Relaxed structures from a DFT study of an O vacancy near the interface of amorphous HfO2 on amorphous Al2O3

They can include metastable forms and reference structures, such as a clean host or a free molecule. Learned potentials proposed many of the starting structures, and made any amorphous part.

A reaction's end (Al52H2Hf40O157, charge +2), relaxed in r2SCAN:
251
Lattice="11 0 0 0 11 0 0 0 23.3476" pbc="T T T"
Al 3.311 7.164 0.019
O 0.761 4.517 0.147
Hf 0.055 6.554 0.233
Hf 1.201 9.499 0.34
Hf 4.7 2.297 0.432
O 9.681 3.079 0.509
O 3.758 5.459 0.535
O 2.43 0.164 0.551
O 7.115 7.268 0.622
Hf 8.181 1.843 0.81
Hf 4.521 9.991 0.975
Hf 8.076 8.943 1.098
O 1.747 7.603 1.177
O 10.062 8.231 1.155
O 4.424 7.834 1.329
O 8.598 10.981 1.496
O 7.487 4.983 1.565
O 0.992 1.929 1.68
Hf 5.366 5.827 1.831
O 6.318 9.825 1.819
O 5.074 3.766 1.948
O 4.412 1.168 2.019
O 10.201 5.65 2.019
Hf 0.081 3.763 2.131
O 0.902 9.839 2.371
O 7.081 1.772 2.639
O 3.46 9.937 2.673
Hf 2.348 0.714 2.755
O 1.664 4.389 3.023
Hf 2.897 7.998 3.061
Hf 10.678 8.305 3.142
O 8.449 9.022 3.182
Hf 8.443 5.257 3.291
O 3.917 6.286 3.323
Hf 7.389 10.89 3.362
O 9.546 3.474 3.518
O 6.611 6.452 3.501
Hf 5.273 2.63 3.635
O 1.193 7.149 3.716
O 3.47 1.818 4.147
O 9.415 6.944 4.197
O 7.09 3.984 4.345
O 8.957 0.56 4.502
O 1.244 0.852 4.451
O 4.495 4.216 4.601
Hf 2.591 5.161 4.57
Hf 7.46 7.917 4.736
O 6.372 9.754 4.768
Hf 8.386 2.522 5.029
O 3.191 8.514 4.973
O 10.771 9.139 4.982
O 6.435 1.572 5.146
Hf 10.749 0.089 5.471
O 1.883 3.516 5.564
Hf 5.709 5.533 5.625
O 7.723 6.061 5.81
O 5.74 7.569 5.859
Hf 4.636 9.262 5.994
O 4.161 0.247 6.081
Hf 2.6 1.627 6.078
O 10.014 5.068 6.124
O 1.298 6.032 6.051
Hf 10.506 7.169 6.078
O 10.278 2.088 6.196
O 8.583 8.584 6.239
O 3.791 5.865 6.423
O 1.397 0.018 6.839
O 8.07 3.162 6.911
O 4.331 2.815 7.002
Hf 0.598 4.125 6.988
Hf 5.649 1.245 7.101
O 0.906 8.192 7.333
O 9.875 10.609 7.43
O 7.708 0.801 7.479
O 6.231 4.986 7.541
Hf 8.384 5.101 7.495
Hf 2.554 6.914 7.604
Hf 7.896 9.818 7.567
O 5.84 10.103 7.727
O 1.566 2.444 7.825
O 9.597 6.894 7.876
O 3.697 8.657 7.859
Hf 9.389 1.799 8.063
Hf 0.625 9.927 8.34
O 10.021 3.814 8.427
O 1.438 5.365 8.422
O 3.785 0.814 8.627
Hf 4.858 3.988 8.634
O 5.97 2.274 8.914
O 4.057 5.912 9.226
Hf 4.205 10.013 9.316
O 10.978 0.832 9.375
O 8.305 9.173 9.373
Hf 2.136 1.693 9.599
O 8.325 5.503 9.585
O 3.127 3.543 9.701
O 2.092 10.344 9.737
Hf 9.471 7.319 9.844
O 10.991 8.688 9.949
O 8.834 2.161 10.007
O 2.254 7.315 10.05
H 5.844 8.295 10.094
Hf 2.06 5.193 10.294
O 5.839 10.787 10.419
O 0.742 3.686 10.519
Hf 9.552 4.029 10.515
Hf 5.617 1.789 10.832
O 5.598 3.892 10.753
Hf 4.291 7.127 10.798
O 10.596 6.007 10.965
H 6.858 6.376 11.029
O 3.715 9.008 11.144
Hf 7.33 9.639 11.133
O 3.723 1.453 11.185
Hf 10.196 0.863 11.292
Hf 1.519 8.957 11.379
O 8.365 7.824 11.484
O 1.274 1.422 11.593
O 8.193 0.321 11.779
O 6.292 6.322 11.832
O 3.275 5.912 12.012
O 10.16 2.695 12.137
Al 6.509 4.39 12.146
O 8.256 4.37 12.066
O 10.939 10.117 12.115
Al 0.876 3.144 12.229
Al 2.762 1.2 12.695
O 6.44 2.252 12.684
Al 10.805 6.259 12.738
O 1.156 7.451 12.805
O 0.73 4.774 13.034
Al 7.573 7.285 13.023
O 6.863 9.044 13.003
O 2.136 10.436 13.161
Al 8.136 1.391 13.348
O 2.272 2.888 13.335
O 9.135 6.3 13.523
O 4.271 0.645 13.601
Al 2.778 6.605 13.636
O 9.806 0.737 13.685
O 6.614 4.649 13.894
O 3.577 8.204 13.932
Al 0.326 10.679 13.882
Al 8.41 4.563 14.012
Al 5.599 1.599 14.191
Al 3.593 10.018 14.233
O 8.629 2.825 14.33
O 6.992 0.509 14.446
O 4.404 5.904 14.451
Al 1.556 4.08 14.663
O 6.792 7.264 14.721
Al 6.841 9.75 14.654
O 0.871 1.202 14.865
Al 10.231 2.122 14.926
Al 4.92 7.566 15.012
O 1.972 5.832 15.061
Al 5.401 4.662 15.157
O 10.828 9.635 15.21
O 10.842 3.836 15.287
O 5.193 9.496 15.254
O 5.211 2.863 15.363
O 8.221 9.198 15.603
O 3.057 10.79 15.74
O 8.44 5.216 15.798
Al 8.211 7.326 15.927
Al 2.196 1.332 16.035
O 2.405 3.186 15.976
O 9.985 7.09 16.198
O 9.657 1.214 16.329
Al 10.253 5.19 16.43
Al 9.331 10.416 16.364
Al 0.07 8.456 16.507
O 4.339 7.375 16.67
Al 2.272 6.253 16.812
O 5.873 4.911 16.889
Al 4.343 10.316 16.986
Al 5.509 2.426 17.134
O 1.641 7.923 17.141
O 5.289 0.756 17.176
O 7.254 2.851 17.34
Al 7.66 4.652 17.335
O 0.729 5.503 17.342
O 7.366 7.199 17.5
Al 8.514 1.655 17.571
O 10.354 9.691 17.635
O 8.019 10.973 17.608
O 2.496 1.543 17.738
Al 2.554 3.383 17.775
Al 5.622 7.653 17.83
O 9.591 4.368 17.919
O 3.212 5.18 17.876
O 5.547 9.379 18.021
O 2.973 10.078 18.189
O 4.421 3.17 18.402
Al 4.92 4.993 18.46
Al 2.134 8.662 18.681
Al 6.914 10.236 18.727
O 1.183 3.547 18.938
Al 0.172 5.05 19.029
O 9.131 2.058 19.14
O 7.633 5.13 19.07
O 5.336 6.6 19.183
Al 10.707 10.38 19.24
Al 2.694 0.51 19.251
Al 8.021 6.968 19.289
O 9.745 6.875 19.502
O 7.665 8.848 19.537
O 0.866 0.64 19.55
Al 8.833 3.845 19.593
O 0.697 8.992 19.671
O 1.138 6.264 19.948
O 3.082 7.926 19.937
O 6.715 0.441 20.088
Al 1.012 2.314 20.197
O 2.766 2.001 20.279
O 5.371 4.444 20.262
Al 3.992 3.219 20.389
O 9.459 10.783 20.393
Al 8.278 1.289 20.545
O 10.288 4.237 20.538
Al 0.021 7.561 20.452
O 3.795 10.652 20.535
Al 2.703 6.319 20.779
O 7.866 3.059 20.887
Al 5.725 6.098 20.993
O 7.284 6.968 21.032
O 3 4.542 21.122
Al 3.99 8.899 21.144
Al 7.258 8.709 21.247
Al 5.296 0.318 21.259
O 5.084 2.252 21.422
O 5.675 9.383 21.553
Al 6.399 3.498 21.653
O 4.33 6.979 21.724
O 0.489 2.418 21.908
Al 9.558 10.628 22.14
O 0.078 8.1 22.166
O 8.486 1.008 22.321
Al 10.384 3.873 22.345
O 6.371 5.103 22.428
O 1.943 6.357 22.424
O 8.406 9.311 22.454
O 9.449 5.547 22.717
O 3.118 8.975 22.781
Al 2.515 4.571 22.897
O 0.092 10.963 22.899
O 5.175 0.403 23.041
O 2.831 2.805 23.23
Al 1.355 1.553 23.282
O 6.634 2.729 23.31
Al 7.776 5.751 23.302

A reaction's end (Al52H2Hf40O157, charge +2), relaxed in r2SCAN:
251
Lattice="11 0 0 0 11 0 0 0 23.3476" pbc="T T T"
Al 3.323 7.173 0.022
O 0.769 4.525 0.134
Hf 0.053 6.562 0.231
Hf 1.233 9.524 0.328
Hf 4.72 2.3 0.437
O 2.459 0.188 0.522
O 9.693 3.082 0.502
O 3.762 5.474 0.551
O 7.072 7.289 0.608
Hf 8.195 1.847 0.809
Hf 4.543 9.999 0.994
Hf 8.059 8.944 1.141
O 1.726 7.627 1.196
O 9.995 8.185 1.179
O 4.427 7.84 1.341
O 7.503 5.009 1.516
O 8.562 10.976 1.532
O 1.011 1.935 1.666
Hf 5.398 5.841 1.821
O 5.097 3.774 1.948
O 4.431 1.165 2.02
O 10.227 5.636 2.001
O 6.284 9.804 1.985
Hf 0.109 3.765 2.121
O 0.866 9.877 2.333
O 3.422 9.942 2.641
Hf 2.366 0.739 2.743
O 7.108 1.784 2.655
O 1.687 4.404 3.022
Hf 2.929 7.99 3.068
Hf 10.719 8.315 3.128
Hf 8.467 5.253 3.234
O 8.458 9.04 3.221
O 3.962 6.294 3.357
Hf 7.416 10.924 3.418
O 9.564 3.467 3.484
O 6.664 6.475 3.469
Hf 5.294 2.649 3.646
O 1.229 7.156 3.738
O 3.489 1.832 4.141
O 9.447 6.92 4.162
O 7.111 4.004 4.317
O 1.266 0.877 4.437
O 8.992 0.594 4.511
O 4.508 4.22 4.632
Hf 2.6 5.162 4.585
Hf 7.549 7.88 4.747
O 3.221 8.596 4.944
O 10.799 9.164 4.944
Hf 8.404 2.559 5.021
O 6.442 1.586 5.141
O 6.752 9.856 5.215
Hf 10.788 0.101 5.458
O 1.892 3.509 5.555
Hf 5.695 5.569 5.625
O 7.714 6.067 5.821
O 5.749 7.628 5.76
O 4.176 0.251 6.07
Hf 2.607 1.632 6.077
O 10.006 5.021 6.07
O 1.309 6.006 6.064
Hf 10.516 7.14 6.065
Hf 4.592 9.256 6.109
O 10.293 2.096 6.205
O 8.747 8.431 6.266
O 3.804 5.923 6.451
O 1.383 0.021 6.832
O 8.061 3.159 6.9
O 4.31 2.831 7.016
Hf 0.588 4.099 6.977
Hf 5.614 1.277 7.152
Hf 7.793 9.893 7.17
O 0.901 8.201 7.313
O 9.81 10.595 7.398
O 7.668 0.841 7.508
O 6.22 5.005 7.529
Hf 8.394 5.077 7.48
Hf 2.502 6.91 7.655
O 1.583 2.433 7.818
O 5.795 10.127 7.784
O 9.704 6.768 7.89
O 3.665 8.667 7.867
Hf 9.382 1.785 8.065
Hf 0.583 9.928 8.336
O 10.024 3.787 8.419
O 1.463 5.304 8.409
O 3.779 0.807 8.646
Hf 4.843 4.032 8.648
O 5.947 2.328 8.944
H 7.025 8.461 9.122
O 7.913 8.91 9.073
O 4.058 5.941 9.296
O 10.972 0.829 9.351
Hf 4.201 9.996 9.373
O 8.31 5.458 9.549
Hf 2.151 1.712 9.604
O 3.128 3.55 9.713
O 2.069 10.307 9.739
Hf 9.435 7.242 9.828
H 5.731 8.373 9.919
O 10.829 8.752 9.904
O 8.829 2.143 10.004
O 2.101 7.315 9.982
Hf 2.049 5.233 10.307
O 0.732 3.717 10.53
Hf 9.534 4.008 10.51
O 5.813 10.834 10.471
O 5.572 3.965 10.801
Hf 5.588 1.869 10.888
Hf 4.423 7.076 10.909
O 10.551 6.012 10.975
O 3.704 1.471 11.218
O 3.7 8.93 11.153
Hf 7.31 9.705 11.172
Hf 10.229 0.868 11.291
Hf 1.483 8.913 11.34
O 8.353 7.934 11.428
O 1.266 1.443 11.593
O 8.266 0.279 11.763
O 6.138 6.532 11.937
O 8.225 4.425 12.031
Al 6.499 4.764 12.029
O 3.194 5.939 12.014
O 10.14 2.707 12.129
O 10.95 10.114 12.102
Al 0.853 3.174 12.237
Al 2.741 1.21 12.724
O 6.477 2.056 12.694
Al 10.747 6.274 12.755
O 1.105 7.458 12.812
Al 7.487 7.332 12.944
O 6.806 9.125 12.984
O 0.668 4.788 13.062
O 2.124 10.439 13.166
O 2.242 2.91 13.342
Al 8.127 1.366 13.367
O 9.058 6.348 13.495
O 4.238 0.646 13.646
O 9.815 0.741 13.678
Al 2.729 6.613 13.65
O 6.564 4.638 13.818
Al 0.33 10.669 13.88
Al 8.349 4.555 13.966
O 3.54 8.2 13.956
Al 5.616 1.541 14.213
O 8.624 2.829 14.313
Al 3.561 10.015 14.252
O 7.024 0.472 14.523
O 4.361 5.89 14.467
Al 1.538 4.078 14.679
O 6.759 7.328 14.697
Al 6.824 9.713 14.692
O 0.869 1.2 14.87
Al 10.223 2.12 14.927
Al 4.891 7.551 15.015
Al 5.381 4.637 15.116
O 1.936 5.834 15.076
O 10.822 9.63 15.207
O 10.84 3.816 15.318
O 5.163 9.496 15.275
O 5.228 2.842 15.352
O 8.228 9.175 15.61
O 8.412 5.217 15.766
O 3.025 10.769 15.767
Al 8.207 7.299 15.885
Al 2.188 1.325 16.046
O 2.409 3.184 15.984
O 9.986 7.071 16.176
O 9.64 1.204 16.322
Al 10.243 5.181 16.424
Al 9.324 10.405 16.362
Al 0.061 8.445 16.5
O 4.335 7.368 16.682
Al 2.254 6.248 16.823
O 5.856 4.897 16.866
Al 4.34 10.305 16.987
Al 5.502 2.425 17.127
O 1.633 7.92 17.147
O 5.27 0.756 17.178
Al 7.646 4.655 17.321
O 7.247 2.847 17.351
O 0.71 5.504 17.358
O 7.372 7.178 17.482
Al 8.503 1.643 17.57
O 10.352 9.682 17.634
O 8.018 10.958 17.622
O 2.479 1.541 17.751
Al 2.547 3.38 17.782
Al 5.632 7.647 17.822
O 9.564 4.364 17.905
O 3.198 5.183 17.893
O 5.553 9.372 18.025
O 2.982 10.072 18.21
O 4.411 3.167 18.399
Al 4.913 4.989 18.446
Al 2.132 8.658 18.683
Al 6.919 10.218 18.742
O 1.173 3.549 18.945
Al 0.158 5.054 19.039
O 9.134 2.042 19.138
O 7.62 5.123 19.069
O 5.351 6.595 19.182
Al 10.705 10.373 19.237
Al 2.697 0.507 19.261
Al 8.018 6.952 19.286
O 9.743 6.865 19.507
O 0.865 0.63 19.564
Al 8.819 3.83 19.579
O 7.655 8.819 19.553
O 0.695 8.986 19.673
O 3.079 7.922 19.943
O 1.128 6.258 19.972
O 6.722 0.426 20.102
Al 1.009 2.309 20.192
O 2.764 2 20.287
O 5.368 4.433 20.257
Al 3.989 3.217 20.394
O 9.455 10.759 20.398
Al 8.286 1.275 20.549
O 10.268 4.232 20.532
Al 0.014 7.563 20.46
O 3.801 10.653 20.557
Al 2.7 6.321 20.783
O 7.857 3.043 20.879
Al 5.72 6.088 20.984
O 3.004 4.548 21.132
O 7.298 6.944 21.067
Al 3.998 8.894 21.145
Al 5.31 0.307 21.274
Al 7.262 8.692 21.271
O 5.078 2.247 21.441
Al 6.398 3.491 21.649
O 5.681 9.373 21.564
O 4.336 6.98 21.725
O 0.497 2.427 21.904
Al 9.566 10.607 22.144
O 0.069 8.121 22.175
O 8.506 1 22.329
Al 10.386 3.88 22.337
O 6.349 5.093 22.426
O 1.952 6.377 22.435
O 8.392 9.313 22.49
O 9.453 5.563 22.705
O 3.138 8.977 22.791
Al 2.527 4.583 22.905
O 0.098 10.967 22.896
O 5.242 0.394 23.067
O 2.851 2.821 23.239
Al 7.764 5.795 23.243
Al 1.375 1.57 23.267
O 6.653 2.73 23.312

A reaction's end (Al52H2Hf40O157, charge +2), relaxed in r2SCAN:
251
Lattice="11 0 0 0 11 0 0 0 23.3476" pbc="T T T"
Al 3.316 7.143 0.045
O 0.75 4.483 0.149
Hf 0.06 6.52 0.252
Hf 1.195 9.459 0.326
Hf 4.682 2.231 0.439
O 9.665 3.063 0.509
O 3.765 5.425 0.549
O 2.433 0.119 0.589
O 7.111 7.231 0.638
Hf 8.161 1.828 0.803
Hf 4.487 9.97 1.048
O 10.048 8.196 1.145
Hf 8.062 8.916 1.061
O 1.769 7.59 1.211
O 4.407 7.804 1.382
O 8.588 10.965 1.478
O 7.484 4.942 1.577
O 0.958 1.878 1.684
Hf 5.377 5.756 1.822
O 6.316 9.796 1.793
O 4.41 1.073 2.037
O 5.062 3.696 1.961
O 10.189 5.591 2.019
Hf 0.045 3.705 2.115
O 0.866 9.869 2.341
O 7.069 1.744 2.643
Hf 2.306 0.659 2.771
O 3.449 9.862 2.837
O 1.681 4.339 2.943
Hf 2.892 7.915 3.13
Hf 10.65 8.361 3.126
O 8.448 9.012 3.152
Hf 8.469 5.242 3.303
Hf 7.397 10.862 3.337
O 3.927 6.22 3.351
O 9.544 3.445 3.537
O 6.611 6.41 3.496
Hf 5.266 2.54 3.65
O 1.144 7.188 3.674
O 3.416 1.819 4.12
O 9.424 6.956 4.162
O 7.1 3.968 4.364
O 8.944 0.519 4.501
O 1.235 0.78 4.476
Hf 2.612 4.976 4.5
O 4.529 4.155 4.571
Hf 7.47 7.917 4.705
O 6.307 9.707 4.659
O 10.771 9.134 4.984
Hf 8.379 2.481 5.055
O 6.433 1.548 5.197
O 3.166 8.162 5.259
Hf 10.72 0.072 5.512
Hf 5.805 5.497 5.509
O 1.797 3.458 5.554
O 7.804 6.057 5.748
O 5.729 7.516 5.808
O 1.381 6.014 5.91
O 4.133 0.216 6.048
Hf 4.679 9.289 5.977
Hf 2.576 1.593 6.083
Hf 10.502 7.207 6.074
O 10.253 2.027 6.186
O 10.105 5.118 6.175
O 8.558 8.653 6.187
O 3.908 5.525 6.598
O 1.406 0.003 6.891
O 4.257 2.75 6.858
O 8.138 3.172 6.918
Hf 0.686 4.209 7.068
Hf 5.619 1.222 7.207
Hf 2.67 7.047 7.193
O 0.917 8.206 7.288
O 9.907 10.591 7.445
O 6.335 5.004 7.455
Hf 8.451 5.116 7.497
O 7.702 0.796 7.607
Hf 7.939 9.798 7.645
O 5.866 10.075 7.629
H 6.978 7.548 7.756
O 3.698 8.707 7.841
O 1.594 2.471 7.855
O 9.588 6.997 7.868
Hf 9.422 1.803 8.082
Hf 4.705 4.167 8.252
O 10.101 3.836 8.429
O 1.535 5.612 8.396
H 6.764 7.75 8.45
Hf 0.662 9.92 8.394
O 3.884 0.792 8.656
O 5.89 2.543 8.805
O 3.977 6.075 9.259
O 10.985 0.813 9.394
Hf 4.281 9.922 9.414
O 8.398 5.532 9.549
O 8.522 9.323 9.457
Hf 2.157 1.634 9.629
O 3.256 3.531 9.594
O 2.126 10.422 9.787
Hf 9.482 7.337 9.895
O 8.862 2.216 10.002
O 0.262 8.49 9.991
O 5.813 8.51 10.091
Hf 2.239 5.116 10.195
O 5.836 0.019 10.415
O 0.881 3.694 10.504
Hf 9.559 4.087 10.534
Hf 5.491 2.059 10.756
O 5.512 4.123 10.873
Hf 4.698 7.029 10.876
O 3.433 8.647 10.941
O 10.568 5.997 11.004
Hf 7.274 9.693 11.099
O 3.643 1.564 11.227
Hf 10.143 0.938 11.313
O 8.432 7.915 11.51
O 1.239 1.436 11.643
Hf 1.454 9.054 11.573
O 8.225 0.35 11.789
O 3.091 6.063 11.845
O 10.181 2.793 12.118
O 8.245 4.437 12.054
Al 6.52 4.724 12.126
O 6.234 6.497 12.072
O 10.876 10.166 12.137
Al 0.898 3.202 12.235
O 6.396 2.131 12.623
Al 2.721 1.249 12.74
Al 10.754 6.266 12.77
O 1.076 7.496 12.845
Al 7.547 7.364 12.995
O 6.857 9.126 13.001
O 0.711 4.808 13.081
O 2.094 10.44 13.194
Al 8.061 1.394 13.33
O 2.267 2.937 13.365
O 4.205 0.64 13.62
O 9.095 6.331 13.556
Al 2.731 6.614 13.584
O 9.788 0.805 13.675
O 6.588 4.599 13.901
O 3.554 8.216 13.893
Al 0.264 10.737 13.912
Al 8.373 4.575 14.015
Al 5.567 1.593 14.133
O 8.595 2.84 14.306
Al 3.571 10.027 14.274
O 4.36 5.877 14.367
O 6.959 0.525 14.496
Al 1.522 4.116 14.69
O 6.758 7.31 14.73
Al 6.81 9.759 14.668
O 0.851 1.23 14.873
Al 10.186 2.158 14.924
Al 4.897 7.541 14.965
Al 5.343 4.626 15.121
O 1.96 5.868 15.062
O 10.794 9.659 15.216
O 10.81 3.852 15.313
O 5.149 9.503 15.266
O 5.164 2.816 15.364
O 8.195 9.207 15.619
O 8.417 5.224 15.807
O 3.031 10.807 15.773
Al 8.186 7.328 15.91
O 2.374 3.208 15.996
Al 2.168 1.354 16.05
O 9.963 7.103 16.211
O 9.628 1.225 16.323
Al 10.23 5.21 16.446
Al 9.296 10.425 16.375
Al 0.047 8.47 16.509
O 4.295 7.325 16.625
Al 2.275 6.275 16.812
O 5.819 4.903 16.863
Al 4.313 10.313 17.009
Al 5.481 2.401 17.136
O 1.618 7.937 17.154
O 5.281 0.728 17.313
O 7.222 2.859 17.332
Al 7.607 4.668 17.321
O 0.721 5.516 17.349
O 7.335 7.168 17.486
Al 8.483 1.664 17.562
O 10.333 9.702 17.639
O 7.99 10.984 17.61
O 2.478 1.551 17.752
Al 2.529 3.395 17.789
Al 5.583 7.611 17.793
O 9.583 4.385 17.941
O 3.183 5.183 17.899
O 5.505 9.332 18.006
O 2.945 10.071 18.21
O 4.4 3.166 18.411
Al 4.892 4.976 18.457
Al 2.103 8.658 18.704
Al 6.848 10.249 18.695
O 1.163 3.545 18.953
Al 0.148 5.043 19.028
O 9.097 2.06 19.133
O 7.594 5.122 19.063
O 5.301 6.583 19.172
Al 10.683 10.378 19.241
Al 2.675 0.506 19.261
Al 7.994 6.971 19.267
O 9.714 6.875 19.517
O 7.642 8.86 19.497
O 0.845 0.635 19.555
Al 8.803 3.843 19.589
O 0.662 8.986 19.688
O 1.105 6.243 19.985
O 3.045 7.911 19.962
O 6.688 0.428 20.097
Al 0.991 2.306 20.202
O 2.745 1.989 20.295
O 5.35 4.429 20.282
Al 3.974 3.202 20.398
O 9.439 10.788 20.393
Al 8.249 1.281 20.535
O 10.26 4.216 20.545
Al 10.995 7.549 20.466
O 3.76 10.635 20.558
Al 2.679 6.299 20.799
O 7.836 3.05 20.89
Al 5.714 6.09 20.988
O 7.261 6.973 21.009
O 2.98 4.52 21.143
Al 7.25 8.718 21.203
Al 3.975 8.88 21.156
Al 5.273 0.285 21.268
O 5.055 2.23 21.449
O 5.664 9.366 21.526
Al 6.371 3.486 21.66
O 4.318 6.959 21.737
O 0.476 2.397 21.918
Al 9.552 10.631 22.134
O 0.098 8.078 22.187
O 8.473 1.004 22.32
Al 10.376 3.854 22.338
O 6.374 5.095 22.436
O 8.402 9.298 22.43
O 1.943 6.331 22.461
O 9.452 5.536 22.727
O 3.126 8.952 22.81
Al 2.509 4.537 22.915
O 0.101 10.945 22.885
O 5.146 0.342 23.057
Al 1.339 1.511 23.286
O 6.605 2.705 23.317
O 2.816 2.765 23.257
Al 7.78 5.72 23.317
